Relaxed structures from a DFT study of these cases:
- solid C11H23PSi (SMILES C[Si](C)(C)P1C2CCCC1CCC2); molecular crystal, 4 formula units per primitive cell
- gaseous C11H23PSi (SMILES C[Si](C)(C)P1C2CCCC1CCC2); 4 formula units per primitive cell

They can include metastable forms, forms that only their symmetry keeps from distorting, and reference structures, such as a clean host or a free molecule. Many lattices were held, and may come from another functional.

The crystal (C11H23PSi), relaxed in rev-vdW-DF2 with the lattice free:
{"group": "P2_1/c", "cell": {"a": 6.528, "b": 9.382, "c": 19.373, "beta": 90.27}, "sites": [["C", "4e", 0.0229, 0.7053, 0.8808], ["C", "4e", 0.0293, 0.7402, 0.5121], ["C", "4e", 0.0416, 0.6812, 0.4378], ["C", "4e", 0.1965, 0.5944, 0.8775], ["C", "4e", 0.2024, 0.6583, 0.035], ["C", "4e", 0.237, 0.1931, 0.8202], ["C", "4e", 0.2472, 0.5891, 0.2462], ["C", "4e", 0.3656, 0.5144, 0.6783], ["C", "4e", 0.4158, 0.6533, 0.8846], ["C", "4e", 0.4209, 0.7063, 0.0162], ["C", "4e", 0.4513, 0.7367, 0.4423], ["H", "4e", 0.011, 0.7396, 0.3306], ["H", "4e", 0.0246, 0.6479, 0.5475], ["H", "4e", 0.0684, 0.1922, 0.8242], ["H", "4e", 0.0786, 0.5864, 0.2429], ["H", "4e", 0.0866, 0.105, 0.068], ["H", "4e", 0.1195, 0.2048, 0.4815], ["H", "4e", 0.1236, 0.1471, 0.6126], ["H", "4e", 0.1715, 0.5125, 0.9173], ["H", "4e", 0.1737, 0.5508, 0.0142], ["H", "4e", 0.1836, 0.5364, 0.8281], ["H", "4e", 0.1938, 0.646, 0.0917], ["H", "4e", 0.2762, 0.2408, 0.7699], ["H", "4e", 0.2966, 0.701, 0.2427], ["H", "4e", 0.2972, 0.2368, 0.3612], ["H", "4e", 0.2974, 0.0931, 0.1759], ["H", "4e", 0.3011, 0.5772, 0.6352], ["H", "4e", 0.3069, 0.5325, 0.2004], ["H", "4e", 0.3162, 0.5638, 0.7271], ["H", "4e", 0.3891, 0.1985, 0.0608], ["H", "4e", 0.4628, 0.7022, 0.8352], ["H", "4e", 0.4701, 0.708, 0.5517], ["H", "4e", 0.4727, 0.116, 0.4749], ["H", "4e", 0.4789, 0.0621, 0.6072], ["P", "4e", 0.2846, 0.5747, 0.4349], ["Si", "4e", 0.3448, 0.0067, 0.8256]]}

A free molecule (11 C, 23 H, 1 P and 1 Si atoms), relaxed in rev-vdW-DF2:
36
pbc="F F F"
H -2.187 0.289 -2.072
H -2.786 -0.881 -0.918
H -2.374 -2.765 2.153
H -2.837 -1.966 0.665
H 0.043 -0.54 -1.998
H -0.996 -1.963 -2.018
H -1.273 1.712 -0.416
H -2.821 1.181 0.236
H -1.064 -3.481 0.103
H -0.087 -3.009 1.503
H -1.285 -0.824 3.04
H -2.835 -0.285 2.373
H 0.95 -2.172 -0.492
H -0.992 1.292 1.919
H 3.289 3.069 0.445
H 3.169 1.834 1.728
H 1.832 2.975 1.461
H 3.673 -0.523 -0.303
H 3.936 0.728 -1.544
H 2.757 -0.573 -1.829
H 1.844 2.755 -2.185
H 0.36 2.986 -1.237
H 0.48 1.631 -2.387
P 0.637 -0.276 1.004
C -1.926 -0.229 -1.132
C -2.022 -2.038 1.401
C -0.685 -1.105 -1.391
C -1.802 0.831 -0.019
C -0.764 -2.616 0.724
C -1.838 -0.675 2.096
C 0.05 -1.633 -0.148
C -1.09 0.4 1.275
C 2.603 2.372 0.953
C 3.171 0.099 -1.06
C 1.039 2.223 -1.648
Si 1.829 1.176 -0.283
